Relaxed structures: In0.75Al0.1875Ga0.0625As/Al0.875Ga0.125As0.0625Sb0.9375 on In0.875Al0.125As(001)

Each layer is strained to the substrate's lattice, and an alloy is one quasirandom cell.

Bulk Al0.875Ga0.125As0.0625Sb0.9375, strained in its (001) plane (14 Al, 1 As, 2 Ga and 15 Sb atoms), relaxed in r2SCAN+rVV10:
32
Lattice="8.5334 0 0 0 8.5334 0 0 0 12.4322" pbc="T T T"
Al 0.003 4.263 0.78
Al 4.264 4.263 0.78
Al 0.102 0.003 0.872
Al 4.163 0.003 0.873
As 2.135 0 2.333
Sb 6.397 0.008 2.337
Sb 2.134 4.267 2.338
Sb 6.4 4.259 2.34
Al 2.136 2.03 3.793
Al 2.137 6.504 3.797
Ga 6.397 2.131 3.892
Al 6.399 6.402 3.892
Sb 0.017 2.117 5.399
Sb 4.251 2.122 5.409
Sb 0.026 6.417 5.408
Sb 4.245 6.411 5.418
Al 4.27 0.001 6.991
Al 8.531 0.002 6.985
Al 0.012 4.265 6.958
Ga 4.252 4.264 6.961
Sb 2.133 0.002 8.544
Sb 6.402 0 8.549
Sb 2.138 4.266 8.534
Sb 6.392 4.267 8.536
Al 2.136 2.136 10.101
Al 6.397 2.121 10.124
Al 2.136 6.398 10.102
Al 6.397 6.412 10.125
Sb 0.016 2.112 11.682
Sb 4.25 2.109 11.686
Sb 0.013 6.421 11.686
Sb 4.252 6.424 11.69

A superlattice of the two layers (25 Al, 26 As, 4 Ga, 19 In and 22 Sb atoms), relaxed in r2SCAN:
96
Lattice="8.5334 0 0 0 8.5334 0 0 0 36.3877" pbc="T T T"
In 4.232 4.259 0.631
Al 4.261 0.011 0.727
In 8.532 0.01 0.749
In 0.034 4.258 0.701
As 6.279 0.007 2.146
As 2.249 0.02 2.166
As 2.163 4.25 2.238
As 6.371 4.263 2.161
In 6.334 2.136 3.708
In 2.201 6.416 3.714
In 6.331 6.4 3.691
In 2.203 2.12 3.775
As 8.526 6.407 5.126
As 8.509 2.131 5.179
As 4.274 6.401 5.344
As 4.3 2.136 5.393
Ga 4.284 4.29 6.702
In 8.504 4.291 6.68
Al 4.288 8.514 6.688
In 8.502 8.514 6.672
As 2.23 8.532 8.04
As 2.235 4.269 8.075
As 6.292 8.43 8.134
As 6.286 4.368 8.165
In 2.2 2.118 9.589
In 6.339 2.117 9.579
In 2.192 6.416 9.591
Al 6.338 6.418 9.581
As 8.425 6.393 10.922
As 8.531 2.141 11.019
As 4.376 6.495 11.102
As 4.276 2.041 11.202
In 8.493 4.294 12.523
In 8.51 8.507 12.498
In 4.304 4.293 12.585
Al 4.29 8.51 12.555
As 2.221 8.504 13.919
As 2.115 4.289 14.028
As 6.312 8.527 13.979
As 6.417 4.271 14.138
In 2.146 2.101 15.484
In 2.145 6.428 15.54
In 6.391 2.075 15.589
In 6.391 6.457 15.601
As 0.04 2.087 17.085
As 4.229 2.104 17.107
As 0.027 6.444 17.115
As 4.242 6.427 17.136
Al 0.017 4.258 18.338
Al 4.252 4.258 18.371
Al 0.103 0.007 18.471
Al 4.165 0.007 18.472
As 2.135 0.001 19.92
Sb 6.399 0.012 19.923
Sb 2.126 4.265 19.922
Sb 6.409 4.255 19.898
Al 2.136 2.028 21.371
Al 2.136 6.505 21.371
Ga 6.403 2.138 21.464
Al 6.403 6.396 21.456
Sb 0.019 2.118 22.974
Sb 4.255 2.124 22.98
Sb 0.025 6.416 22.978
Sb 4.249 6.409 22.983
Al 0.013 4.266 24.525
Ga 4.253 4.265 24.529
Al 4.274 0 24.557
Al 8.531 0.001 24.554
Sb 2.133 0.001 26.11
Sb 6.404 -0.001 26.118
Sb 2.138 4.266 26.097
Sb 6.395 4.266 26.097
Al 2.136 2.139 27.663
Al 6.401 2.125 27.685
Al 2.135 6.394 27.664
Al 6.401 6.407 27.685
Sb 0.017 2.126 29.246
Sb 4.254 2.113 29.239
Sb 0.014 6.406 29.248
Sb 4.255 6.418 29.241
Al 0.104 0.001 30.837
Al 4.169 0 30.843
Al 0.002 4.264 30.802
Al 4.265 4.264 30.768
Sb 2.151 4.269 32.345
As 2.134 8.53 32.285
Sb 6.405 8.532 32.299
Sb 6.382 4.261 32.353
Al 2.147 2.003 33.763
Al 2.149 6.529 33.776
Ga 6.383 2.105 33.873
Al 6.384 6.422 33.89
Sb 0.022 2.109 35.332
Sb 4.242 2.013 35.39
Sb 0.032 6.424 35.355
Sb 4.234 6.524 35.413
